Relaxed structures from a DFT study of C on Zn's site in Zn2SnO4 (P4122)

They can include metastable forms and reference structures, such as a clean host or a free molecule. Learned potentials proposed many of the starting structures, and made any amorphous part.

A periodic cell (CO64Sn16Zn31, charge +1, net moment 1 μB), relaxed in HSE06:
112
Lattice="6.133 6.133 -8.6148 6.133 -6.133 -8.6148 -6.133 6.133 -8.6148" pbc="T T T"
O 5.975 4.583 -23.587
O 4.505 3.164 -21.589
O 7.696 3.204 -21.46
Sn 3.022 4.633 -21.458
Zn 6.103 4.758 -21.516
O 4.513 6.047 -21.541
O 6.171 4.573 -19.453
Sn 7.524 3.075 -19.409
O 2.877 4.521 -19.435
O 2.83 1.506 -19.256
O 6.193 1.547 -19.317
O 9.07 1.594 -19.305
O 2.935 7.733 -19.297
Zn 4.55 4.6 -18.309
O 7.867 0.094 -17.279
Sn 9.212 1.589 -17.28
O 1.649 3.016 -17.319
O 7.688 2.96 -17.341
O 1.567 6.242 -17.291
O 1.581 9.085 -17.333
O 4.454 0.101 -17.191
Zn 6.132 1.356 -17.246
Sn 3.05 1.565 -17.233
O 4.589 2.947 -17.154
O 4.562 6.219 -17.185
Sn 3.073 7.582 -17.239
O 1.226 0.209 -16.98
O 11.258 0.243 -17.005
C 0.104 0.652 -16.518
Zn 1.604 4.62 -16.178
Zn 1.498 10.457 -15.96
O 0.099 1.408 -15.453
O 3.232 1.61 -15.185
O 6.088 1.565 -15.167
O 9.428 1.562 -15.219
Sn -1.434 3.134 -15.174
O 3.192 7.745 -15.182
O 6.039 -1.539 -15.058
Zn 4.728 0.016 -15.096
Sn 4.744 3.087 -15.097
Zn -1.366 6.148 -15.08
Zn 4.755 6.152 -15.093
O -0.066 7.725 -15.126
O 3.168 -1.572 -14.988
O -0.026 4.535 -15.044
O 3.236 4.552 -15.002
O 6.085 4.581 -15.048
Sn -1.474 9.172 -15.03
O 9.292 -1.606 -14.949
Zn 10.578 -0.058 -14.911
Zn 7.673 1.536 -13.993
Zn 1.563 7.67 -13.994
Zn 1.763 1.553 -13.903
O -1.537 3.158 -13.108
O 4.532 -2.901 -13.042
O 4.532 -0.055 -13
O 4.572 3.201 -13.032
Sn 3.088 4.698 -12.955
Zn 6.153 4.745 -12.982
O -1.556 6.042 -12.988
O 4.574 6.057 -13.005
Sn 3.055 -1.442 -12.918
Zn 6.117 -1.373 -12.938
O 1.552 -0.067 -12.889
O 7.704 -0.076 -12.872
O 7.747 3.187 -12.861
Zn 0.014 4.741 -12.928
O 1.585 6.05 -12.871
O 7.67 -2.932 -12.799
O 1.599 3.2 -12.843
Zn 4.596 1.548 -11.858
Zn -1.554 1.572 -11.837
Zn -1.598 7.639 -11.811
O 2.884 -1.566 -10.872
O 2.967 4.547 -10.879
O -3.197 4.57 -10.887
O 6.156 -1.517 -10.832
Zn 1.37 0.005 -10.764
Zn 7.501 0.015 -10.766
Sn 1.441 3.075 -10.768
Sn 7.611 3.084 -10.794
O 0.093 4.581 -10.816
O 6.254 4.592 -10.847
Zn 1.422 6.142 -10.78
Sn 7.44 -3.068 -10.706
O 0.076 1.585 -10.73
O 2.946 1.611 -10.679
O 6.206 1.624 -10.718
Zn 4.632 4.317 -9.879
Zn 4.536 -1.479 -9.726
Zn -1.563 4.596 -9.707
O 1.566 0.096 -8.685
O 1.59 2.95 -8.712
O 4.472 -3.097 -8.553
O 4.559 0.106 -8.553
Zn -0.007 1.406 -8.626
Zn 6.133 1.396 -8.62
Sn 3.057 1.455 -8.613
O -1.594 2.952 -8.538
O 4.543 2.959 -8.498
Zn 1.557 -1.511 -7.561
Zn 1.537 4.581 -7.546
O 3.189 1.586 -6.553
O -0.079 1.597 -6.532
Sn -1.443 3.086 -6.479
O 3.211 -1.572 -6.395
Zn 1.528 1.583 -5.386
Sn 3.083 -1.456 -4.335
O 1.591 -0.091 -4.343
Zn -1.565 1.569 -3.296
Zn 1.293 0.096 -2.338
O 0.031 1.569 -2.232

A periodic cell (CO64Sn16Zn31), relaxed in HSE06:
112
Lattice="6.133 6.133 -8.6148 6.133 -6.133 -8.6148 -6.133 6.133 -8.6148" pbc="T T T"
O 6.029 4.565 -23.548
Zn 4.795 6.197 -23.462
O 4.518 3.179 -21.583
Sn 3.039 4.676 -21.495
Zn 6.114 4.725 -21.453
O 4.54 6.029 -21.451
O 7.708 3.186 -21.417
O 2.878 4.535 -19.462
Sn 7.569 3.065 -19.359
O 6.197 4.549 -19.387
O 2.842 1.513 -19.262
O 6.213 1.551 -19.302
O 9.104 1.587 -19.284
O 2.944 7.745 -19.302
Zn 4.529 4.571 -18.303
O 1.721 3.092 -17.353
O 1.575 9.091 -17.35
O 7.862 0.094 -17.273
O 11.145 0.081 -17.279
O 7.716 2.909 -17.313
O 1.566 6.252 -17.294
O 1.133 0.08 -17.182
O 4.409 0.094 -17.19
C 0.004 0.821 -17.233
Zn 6.135 1.367 -17.232
Sn 2.962 1.524 -17.22
Sn 9.308 1.525 -17.243
O 4.55 6.22 -17.191
Zn 0.004 7.555 -17.231
Sn 3.065 7.596 -17.25
O 4.556 2.908 -17.15
Zn 1.585 4.636 -16.157
Zn 1.469 10.59 -16.068
O 9.431 1.514 -15.201
O 3.168 1.587 -15.179
O 6.06 1.551 -15.161
O 3.183 7.747 -15.191
Zn 4.694 0.013 -15.096
Sn -1.322 3.062 -15.117
Sn 4.703 3.064 -15.105
O 6.074 4.548 -15.076
Zn -1.364 6.138 -15.077
Zn 4.754 6.134 -15.106
O -0.071 7.735 -15.116
O 3.146 -1.571 -14.996
O 9.365 -1.539 -14.954
O -0.019 4.601 -15.012
O 3.225 4.551 -14.989
Sn -1.462 9.207 -15.031
O -0.09 1.562 -14.793
Zn 7.716 1.533 -14.048
Zn 1.551 7.682 -13.991
Zn 1.589 1.564 -13.904
O 4.521 -2.898 -13.063
O 4.535 -0.064 -12.997
O -1.552 3.236 -13.009
O 4.563 3.186 -13.045
Sn -3.031 4.676 -12.968
Zn 6.159 4.725 -13.01
O 4.571 6.045 -13.028
O -1.557 6.074 -12.964
Sn 3.048 -1.442 -12.917
Zn 6.123 -1.367 -12.948
O 7.697 -0.059 -12.884
O 7.755 3.178 -12.879
Sn 3.09 4.691 -12.93
Zn 0.017 4.765 -12.9
O 1.605 6.07 -12.85
O 7.692 -2.897 -12.838
O 1.568 -0.087 -12.82
O 1.618 3.234 -12.785
Zn 4.588 1.549 -11.857
Zn 4.549 7.697 -11.944
Zn -1.517 1.598 -11.845
Zn -1.577 7.665 -11.8
O 2.915 -1.582 -10.858
O -3.224 4.592 -10.894
O 2.995 4.561 -10.851
O 6.245 4.565 -10.914
O 6.159 -1.533 -10.836
Zn 7.504 0.005 -10.77
Sn 7.602 3.074 -10.816
O 0.103 4.594 -10.774
Zn 1.445 6.146 -10.752
Sn 7.462 -3.072 -10.73
Zn 1.385 0.001 -10.742
O 0.101 1.6 -10.698
O 2.956 1.615 -10.657
O 6.211 1.603 -10.732
Sn 1.468 3.097 -10.738
Zn 4.672 4.455 -9.779
Zn 4.555 -1.498 -9.69
Zn -1.58 4.609 -9.719
O 1.59 0.087 -8.657
O 1.608 2.958 -8.685
O 4.573 0.118 -8.554
Zn 0.003 1.389 -8.616
Sn 3.075 1.462 -8.598
O 4.419 -3.041 -8.494
O -1.601 2.958 -8.548
O 4.565 2.957 -8.497
Zn 1.61 -1.561 -7.545
Zn 1.586 4.609 -7.514
O -0.094 1.6 -6.535
O 3.196 1.613 -6.545
Sn -1.461 3.095 -6.496
O -0.097 4.595 -6.459
O 3.261 -1.599 -6.386
Zn 1.524 1.598 -5.387
O 1.6 -0.105 -4.397
Zn 1.345 0.064 -2.387
O 0.098 1.561 -2.445

A periodic cell (CO64Sn16Zn31, charge +1, net moment 1 μB), relaxed in HSE06:
112
Lattice="6.133 6.133 -8.6148 6.133 -6.133 -8.6148 -6.133 6.133 -8.6148" pbc="T T T"
O 6.016 4.581 -23.575
Zn 4.751 6.207 -23.434
O 4.518 3.185 -21.594
Sn 3.032 4.662 -21.482
Zn 6.119 4.73 -21.467
O 4.534 6.03 -21.454
O 7.707 3.197 -21.431
Sn 7.557 3.076 -19.376
O 2.886 4.53 -19.446
O 6.196 4.567 -19.408
O 2.856 1.528 -19.265
O 6.207 1.559 -19.303
O 9.091 1.6 -19.274
O 2.943 7.748 -19.295
Zn 4.551 4.608 -18.309
O 7.844 0.105 -17.268
O 11.138 0.096 -17.286
O 1.659 3.029 -17.333
O 7.693 2.95 -17.32
O 1.572 6.248 -17.295
O 1.58 9.092 -17.349
O 1.137 0.096 -17.169
O 4.428 0.105 -17.194
C 0.004 0.649 -17.222
Zn 6.136 1.367 -17.231
Sn 3.044 1.579 -17.235
Sn 9.227 1.581 -17.228
O 4.557 6.233 -17.186
Zn 0.003 7.541 -17.231
Sn 3.07 7.599 -17.243
O 4.578 2.95 -17.142
Zn 1.586 4.626 -16.165
Zn 1.494 10.485 -15.989
O 9.415 1.527 -15.198
O 3.183 1.601 -15.191
O 6.064 1.56 -15.159
O 3.186 7.753 -15.186
O 6.04 -1.537 -15.06
Zn 4.701 0.018 -15.092
Sn -1.332 3.071 -15.123
Sn 4.716 3.077 -15.085
O 6.077 4.567 -15.055
Zn -1.361 6.143 -15.08
Zn 4.754 6.144 -15.095
O -0.068 7.746 -15.121
O 3.162 -1.571 -14.984
O 9.356 -1.536 -14.95
O -0.068 1.534 -14.989
O -0.02 4.598 -15.022
O 3.228 4.558 -14.994
Sn -1.468 9.207 -15.039
Zn 7.704 1.532 -14.024
Zn 1.567 1.564 -13.95
Zn 1.555 7.678 -13.987
O 4.535 -2.904 -13.043
O 4.542 -0.064 -12.996
O -1.546 3.207 -13.034
O 4.566 3.197 -13.031
Zn 6.155 4.731 -12.996
O -1.561 6.064 -12.974
O 4.571 6.053 -13.004
Sn 3.058 -1.44 -12.908
Zn 6.124 -1.369 -12.939
O 7.701 -0.068 -12.874
O 7.754 3.184 -12.869
Sn 3.082 4.691 -12.941
Zn 0.016 4.764 -12.908
O 1.598 6.068 -12.852
O 7.686 -2.925 -12.816
O 1.569 -0.079 -12.845
O 1.605 3.228 -12.805
Zn 4.585 1.546 -11.86
Zn -1.531 1.592 -11.826
Zn -1.565 7.665 -11.824
O 2.911 -1.575 -10.856
O -3.216 4.597 -10.897
O 2.978 4.562 -10.864
O 6.257 4.582 -10.887
O 6.159 -1.533 -10.825
Zn 1.386 0.012 -10.753
Zn 7.501 0.01 -10.768
Sn 1.457 3.092 -10.755
Sn 7.609 3.077 -10.81
O 0.1 4.596 -10.788
Zn 1.438 6.151 -10.756
Sn 7.472 -3.059 -10.727
O 0.092 1.598 -10.702
O 2.954 1.621 -10.662
O 6.209 1.614 -10.726
Zn 4.645 4.352 -9.86
Zn 4.552 -1.507 -9.683
Zn -1.571 4.605 -9.713
O 1.583 0.1 -8.662
O 1.608 2.964 -8.7
O 4.567 0.115 -8.553
Zn 0.003 1.407 -8.617
Sn 3.071 1.466 -8.605
O 4.481 -3.105 -8.516
O -1.601 2.964 -8.534
O 4.56 2.96 -8.5
Zn 1.589 -1.525 -7.539
Zn 1.577 4.605 -7.519
O 3.197 1.615 -6.553
O -0.086 1.598 -6.532
Sn -1.45 3.092 -6.479
O 3.255 -1.604 -6.4
Zn 1.537 1.592 -5.407
Sn 3.106 -1.471 -4.364
O 1.606 -0.103 -4.394
Zn -1.56 1.564 -3.285
Zn 1.385 0.075 -2.414
O 0.076 1.538 -2.251

A periodic cell (CO64Sn16Zn31, charge +2), relaxed in DD-RSH-CAM:
112
Lattice="6.133 6.133 -8.6148 6.133 -6.133 -8.6148 -6.133 6.133 -8.6148" pbc="T T T"
O 5.965 4.581 -23.591
Zn 4.489 6.095 -23.492
O 4.501 3.171 -21.606
Sn 3.024 4.637 -21.465
Zn 6.103 4.723 -21.498
O 4.519 6.028 -21.52
O 7.706 3.2 -21.44
O 2.883 4.516 -19.45
Sn 7.541 3.075 -19.399
O 6.196 4.561 -19.437
O 6.215 1.555 -19.318
O 9.072 1.601 -19.289
O 2.941 7.746 -19.28
O 2.836 1.515 -19.242
Zn 4.556 4.612 -18.306
O 7.865 0.11 -17.275
Sn 9.219 1.584 -17.273
O 7.692 2.947 -17.35
O 1.671 3.022 -17.343
O 1.575 6.259 -17.284
O 1.589 9.085 -17.343
O 4.44 0.122 -17.192
Zn 6.139 1.386 -17.24
Sn 3.054 1.577 -17.235
O 4.555 6.242 -17.183
Zn 0.003 7.545 -17.233
Sn 3.073 7.594 -17.235
O 11.198 0.24 -17.102
O 4.577 2.949 -17.134
O 1.156 0.218 -17.022
C 0.037 0.64 -16.588
Zn 1.592 4.62 -16.178
Zn 1.493 10.464 -15.964
O -0.008 1.37 -15.528
O 3.222 1.615 -15.201
O 6.062 1.573 -15.161
O 9.434 1.561 -15.225
O 3.188 7.758 -15.189
Zn 4.713 0.013 -15.099
Sn 4.73 3.091 -15.091
Zn -1.38 6.152 -15.078
Zn 4.743 6.151 -15.092
O -0.086 7.736 -15.119
O 3.162 -1.586 -14.975
O -0.054 4.51 -15.048
O 3.227 4.537 -14.984
O 6.066 4.571 -15.047
Sn -1.481 9.184 -15.039
O 9.311 -1.589 -14.937
Zn 7.66 1.533 -13.988
Zn 1.554 7.659 -13.99
Zn 1.849 1.538 -13.829
O 4.524 -2.899 -13.055
O -1.546 3.15 -13.131
O 4.517 -0.068 -12.999
O 4.552 3.191 -13.045
Zn 6.155 4.734 -12.982
O -1.558 6.019 -12.986
O 4.567 6.036 -13.005
Sn 3.057 -1.456 -12.917
Zn 6.117 -1.378 -12.939
O 1.561 -0.095 -12.877
O 7.709 -0.087 -12.874
Zn 0.016 4.721 -12.93
Sn 3.092 4.69 -12.944
O 1.59 6.024 -12.875
O 7.691 -2.922 -12.801
O 1.619 3.197 -12.818
O 7.761 3.185 -12.846
Zn 4.611 1.541 -11.847
Zn -1.541 1.565 -11.823
Zn -1.58 7.636 -11.82
O 2.89 -1.582 -10.882
O 2.973 4.542 -10.881
O -3.19 4.553 -10.902
O 6.269 4.575 -10.858
O 6.181 -1.526 -10.832
Zn 1.382 0.002 -10.751
Zn 7.517 0.013 -10.76
Sn 1.461 3.08 -10.756
Sn 7.621 3.082 -10.791
O 0.111 4.57 -10.813
Zn 1.431 6.14 -10.78
Sn 7.465 -3.067 -10.726
O 0.102 1.598 -10.724
O 2.949 1.621 -10.664
O 6.231 1.625 -10.719
Zn 4.649 4.368 -9.849
Zn 4.551 -1.471 -9.726
Zn -1.56 4.602 -9.705
O 1.578 0.115 -8.678
O 1.603 2.953 -8.716
O 4.558 0.129 -8.552
Zn -0.003 1.417 -8.617
Sn 3.061 1.466 -8.611
O 4.435 -3.077 -8.544
O -1.603 2.955 -8.523
O 4.536 2.964 -8.49
Zn 1.549 -1.51 -7.565
Zn 1.542 4.591 -7.536
Sn 4.662 -2.994 -6.572
O 3.192 1.606 -6.562
O -0.099 1.605 -6.524
Sn -1.455 3.086 -6.479
O 3.203 -1.577 -6.38
O -0.113 4.589 -6.447
Zn 1.521 1.572 -5.382
Sn 3.085 -1.463 -4.336
O 1.6 -0.111 -4.337
Zn -1.558 1.564 -3.302
Zn 1.3 0.095 -2.338
O 0.063 1.586 -2.28

A periodic cell (CO64Sn16Zn31, charge +1, net moment 1 μB), relaxed in DD-RSH-CAM:
112
Lattice="6.133 6.133 -8.6148 6.133 -6.133 -8.6148 -6.133 6.133 -8.6148" pbc="T T T"
O 6.006 4.57 -23.575
Zn 4.746 6.203 -23.439
O 4.512 3.182 -21.605
Sn 3.042 4.663 -21.493
Zn 6.12 4.721 -21.472
O 4.532 6.018 -21.459
O 7.721 3.197 -21.423
O 2.887 4.522 -19.466
Sn 7.565 3.078 -19.381
O 6.214 4.56 -19.413
O 6.225 1.569 -19.308
O 9.09 1.612 -19.258
O 2.942 7.757 -19.283
O 2.858 1.536 -19.25
Zn 4.558 4.618 -18.315
O 1.589 9.084 -17.356
O 7.843 0.127 -17.269
O 11.145 0.1 -17.279
O 1.679 3.034 -17.348
O 7.692 2.957 -17.332
O 1.578 6.262 -17.292
O 1.131 0.1 -17.177
O 4.429 0.127 -17.194
C 0.005 0.631 -17.223
Zn 6.136 1.393 -17.232
Sn 3.06 1.597 -17.236
Sn 9.212 1.596 -17.226
O 4.554 6.246 -17.186
Zn 0.003 7.545 -17.232
Sn 3.074 7.6 -17.24
O 4.581 2.958 -17.132
Zn 1.578 4.627 -16.164
Zn 1.493 10.477 -15.985
O 9.414 1.537 -15.212
O 3.183 1.612 -15.204
O 6.048 1.569 -15.155
O 3.187 7.762 -15.193
Zn 4.692 0.019 -15.091
Sn -1.345 3.07 -15.114
Sn 4.707 3.077 -15.084
O 6.059 4.559 -15.05
Zn -1.374 6.141 -15.082
Zn 4.742 6.146 -15.094
O -0.087 7.753 -15.121
O 3.165 -1.583 -14.975
O -0.094 1.547 -14.954
O 3.228 4.547 -14.98
O -0.04 4.588 -15.022
Sn -1.476 9.213 -15.038
O 9.356 -1.546 -14.946
Zn 7.697 1.525 -14.019
Zn 1.548 7.67 -13.988
Zn 1.561 1.558 -13.946
O 4.523 -2.903 -13.055
O 4.537 -0.078 -12.996
O -1.56 3.215 -13.039
O 4.552 3.198 -13.041
Zn 6.153 4.722 -12.992
O -1.564 6.048 -12.974
O 4.565 6.038 -13.003
Sn 3.058 -1.44 -12.909
Zn 6.121 -1.379 -12.942
O 7.704 -0.085 -12.873
O 7.76 3.182 -12.857
Sn 3.081 4.693 -12.938
Zn 0.018 4.753 -12.906
O 1.602 6.055 -12.852
O 7.7 -2.916 -12.809
O 1.575 -0.095 -12.845
O 1.616 3.23 -12.794
Zn 4.591 1.538 -11.861
Zn -1.526 1.586 -11.829
Zn -1.558 7.658 -11.829
O 2.911 -1.586 -10.867
O -3.217 4.586 -10.904
O 2.975 4.55 -10.872
O 6.268 4.571 -10.888
O 6.18 -1.544 -10.826
Zn 1.398 0.013 -10.755
Zn 7.513 0.009 -10.766
Sn 1.461 3.091 -10.752
Sn 7.616 3.079 -10.808
O 0.116 4.59 -10.784
Zn 1.448 6.152 -10.757
Sn 7.485 -3.063 -10.733
O 0.108 1.605 -10.704
O 2.953 1.63 -10.655
O 6.225 1.621 -10.728
Zn 4.648 4.343 -9.863
Zn 4.561 -1.506 -9.684
Zn -1.566 4.613 -9.712
O 1.585 0.114 -8.662
O 1.615 2.965 -8.709
O 4.561 0.129 -8.556
Zn 0.003 1.417 -8.616
Sn 3.065 1.467 -8.608
O 4.46 -3.098 -8.499
O -1.608 2.965 -8.525
O 4.55 2.951 -8.492
Zn 1.581 -1.515 -7.534
Zn 1.572 4.613 -7.522
O 3.198 1.624 -6.565
O -0.1 1.605 -6.529
Sn -1.454 3.09 -6.481
O 3.253 -1.611 -6.383
O -0.11 4.59 -6.449
Zn 1.533 1.587 -5.403
Sn 3.099 -1.471 -4.356
O 1.608 -0.115 -4.389
Zn -1.555 1.559 -3.288
Zn 1.391 0.072 -2.41
O 0.1 1.549 -2.284

A periodic cell (CO64Sn16Zn31), relaxed in DD-RSH-CAM:
112
Lattice="6.133 6.133 -8.6148 6.133 -6.133 -8.6148 -6.133 6.133 -8.6148" pbc="T T T"
O 6.017 4.552 -23.549
Zn 4.792 6.194 -23.471
O 4.512 3.179 -21.598
Zn 6.117 4.712 -21.457
O 4.536 6.01 -21.463
O 7.722 3.185 -21.407
O 2.886 4.529 -19.478
Sn 7.582 3.065 -19.362
O 6.217 4.542 -19.393
O 6.232 1.559 -19.304
O 9.108 1.598 -19.269
O 2.947 7.753 -19.294
O 2.845 1.525 -19.249
Zn 4.54 4.582 -18.306
O 1.741 3.099 -17.375
O 1.583 9.083 -17.364
O 7.864 0.114 -17.271
O 11.149 0.087 -17.268
O 7.715 2.915 -17.325
O 1.573 6.267 -17.293
O 1.127 0.088 -17.194
O 4.409 0.113 -17.192
C 0.004 0.809 -17.232
Zn 6.135 1.394 -17.232
Sn 2.979 1.542 -17.222
Sn 9.292 1.544 -17.24
O 4.545 6.236 -17.192
Zn 0.003 7.559 -17.231
Sn 3.067 7.603 -17.25
O 4.556 2.914 -17.138
Zn 1.576 4.635 -16.16
Zn 1.462 10.591 -16.074
O 9.427 1.525 -15.213
O 3.165 1.598 -15.193
O 6.04 1.559 -15.158
O 3.184 7.755 -15.201
Zn 4.682 0.013 -15.097
Sn -1.343 3.066 -15.105
Sn 4.69 3.065 -15.1
O 6.055 4.542 -15.07
Zn -1.38 6.136 -15.076
Zn 4.741 6.136 -15.104
O -0.089 7.737 -15.113
O 3.147 -1.579 -14.99
O 3.223 4.543 -14.977
O -0.04 4.592 -15.015
Sn -1.47 9.205 -15.034
O 9.363 -1.551 -14.949
O -0.116 1.575 -14.764
Zn 7.706 1.53 -14.04
Zn 1.546 7.675 -13.99
Zn 1.581 1.561 -13.902
O 4.513 -2.897 -13.076
O 4.55 3.185 -13.055
O 4.532 -0.081 -12.998
O -1.567 3.241 -13.016
Sn -3.034 4.672 -12.963
Zn 6.156 4.712 -13.006
O 4.563 6.029 -13.027
O -1.562 6.058 -12.961
Sn 9.174 -1.461 -12.886
Sn 3.051 -1.449 -12.92
Zn 6.124 -1.38 -12.949
O 7.702 -0.075 -12.887
O 7.76 3.179 -12.864
Sn 3.088 4.684 -12.928
Zn 0.015 4.753 -12.899
O 1.608 6.053 -12.85
O 7.707 -2.892 -12.832
O 1.577 -0.103 -12.821
O 1.626 3.236 -12.771
Zn 4.594 1.542 -11.858
Zn -1.509 1.587 -11.853
Zn 4.558 7.694 -11.946
Zn -1.566 7.662 -11.808
O 2.917 -1.59 -10.871
O -3.222 4.581 -10.9
O 2.993 4.554 -10.858
O 6.256 4.553 -10.914
O 6.179 -1.541 -10.833
Zn 7.519 0.003 -10.771
Sn 7.61 3.072 -10.814
O 0.12 4.589 -10.773
Zn 1.458 6.147 -10.751
Sn 7.482 -3.067 -10.743
Zn 1.398 0.003 -10.744
O 0.116 1.606 -10.699
O 6.229 1.605 -10.734
Sn 1.475 3.095 -10.736
O 2.956 1.622 -10.646
Zn 4.678 4.456 -9.775
Zn 4.564 -1.498 -9.688
Zn -1.574 4.613 -9.716
O 1.594 0.103 -8.656
O 1.615 2.958 -8.697
O 4.566 0.134 -8.555
Zn 0.003 1.401 -8.616
Sn 3.072 1.47 -8.597
O 4.399 -3.035 -8.473
O -1.608 2.958 -8.536
O 4.557 2.95 -8.484
Zn 1.599 -1.55 -7.542
Zn 1.581 4.613 -7.518
O 3.193 1.62 -6.554
O -0.109 1.607 -6.533
Sn -1.468 3.095 -6.496
O -0.113 4.589 -6.46
O 3.254 -1.604 -6.37
Zn 1.516 1.587 -5.38
O 1.604 -0.123 -4.386
O 0.123 1.575 -2.472
Zn 1.348 0.062 -2.377

A periodic cell (CO64Sn16Zn31, charge +1, net moment 1 μB), relaxed in DD-RSH-CAM:
112
Lattice="6.133 6.133 -8.6148 6.133 -6.133 -8.6148 -6.133 6.133 -8.6148" pbc="T T T"
O 5.988 4.537 -23.562
O 4.479 3.165 -21.612
O 4.515 6.031 -21.554
O 7.694 3.222 -21.464
Zn 6.108 4.743 -21.516
O 2.883 4.522 -19.459
O 6.186 4.576 -19.451
O 9.01 1.614 -19.372
Sn 7.523 3.081 -19.421
O 6.175 1.577 -19.344
O 2.94 7.75 -19.285
O 2.828 1.516 -19.24
Zn 4.553 4.609 -18.314
O 7.69 2.947 -17.37
O 7.729 0.096 -17.306
Sn 9.197 1.539 -17.321
O 1.68 3.032 -17.337
O 1.575 6.259 -17.289
O 1.587 9.079 -17.342
O 4.448 0.122 -17.188
Zn 6.127 1.388 -17.244
Sn 3.065 1.581 -17.225
O 4.553 6.241 -17.187
Sn 3.073 7.594 -17.24
O 4.588 2.959 -17.134
O 11.418 0.129 -16.911
O 1.349 0.228 -16.904
C 0.213 0.608 -16.444
Zn 1.585 4.622 -16.172
Zn 1.51 10.442 -15.949
O 0.15 1.385 -15.414
O 3.251 1.63 -15.185
O 9.428 1.567 -15.205
O 3.181 7.761 -15.192
Zn 4.728 0.022 -15.094
O 6.067 1.583 -15.144
Sn 4.735 3.095 -15.085
Zn -1.39 6.145 -15.085
Zn 4.74 6.149 -15.093
O -0.094 7.724 -15.126
O 3.176 -1.584 -14.97
O 6.019 -1.55 -15.049
O 9.295 -1.601 -14.952
O -0.064 4.513 -15.05
O 3.23 4.547 -14.985
O 6.068 4.579 -15.049
Sn -1.487 9.177 -15.038
Zn 10.595 -0.053 -14.932
Zn 7.683 1.537 -13.999
Zn 1.544 7.666 -13.985
Zn 1.774 1.545 -13.905
O -1.552 3.164 -13.127
O 4.524 -2.899 -13.05
O 4.528 -0.068 -12.993
O 4.564 3.21 -13.035
Zn 6.148 4.738 -12.976
O -1.57 6.025 -12.994
O 4.564 6.042 -13.006
Sn 9.155 -1.495 -12.861
Sn 3.057 -1.446 -12.914
Zn 6.115 -1.381 -12.935
O 1.568 -0.079 -12.884
O 7.707 -0.086 -12.872
Zn 0.006 4.712 -12.944
Sn 3.084 4.694 -12.945
O 1.575 6.021 -12.889
O 7.682 -2.926 -12.797
O 1.616 3.195 -12.83
O 7.751 3.192 -12.84
Zn 4.602 1.549 -11.855
Zn 4.557 7.699 -11.903
Zn -1.545 1.564 -11.845
Zn -1.605 7.641 -11.828
O 2.883 -1.568 -10.884
O 2.963 4.538 -10.885
O -3.195 4.561 -10.9
O 6.18 -1.526 -10.829
Zn 1.385 0.006 -10.765
Zn 7.515 0.014 -10.766
Sn 1.453 3.078 -10.771
Sn 7.617 3.088 -10.789
O 0.092 4.558 -10.837
O 6.267 4.586 -10.84
Zn 1.378 6.152 -10.797
Sn 7.465 -3.066 -10.715
O 0.094 1.594 -10.735
O 2.946 1.621 -10.667
O 6.227 1.628 -10.721
Zn 4.638 4.384 -9.839
Zn 4.545 -1.487 -9.721
Zn -1.558 4.611 -9.703
O 1.571 0.112 -8.685
O 1.588 2.944 -8.728
O 4.551 0.13 -8.56
Zn -0.006 1.418 -8.625
Zn 6.131 1.407 -8.621
Sn 3.053 1.465 -8.615
O 4.445 -3.088 -8.549
O -1.606 2.956 -8.522
O 4.532 2.961 -8.492
Zn 1.548 -1.525 -7.58
Zn 1.514 4.598 -7.561
Sn 4.643 -2.995 -6.58
O 3.182 1.603 -6.568
O -0.104 1.604 -6.527
Sn -1.457 3.086 -6.474
O 3.193 -1.568 -6.382
Zn 1.517 1.576 -5.387
Sn 3.076 -1.461 -4.338
O 1.591 -0.103 -4.337
Zn 1.306 0.097 -2.341
O 0.057 1.58 -2.265
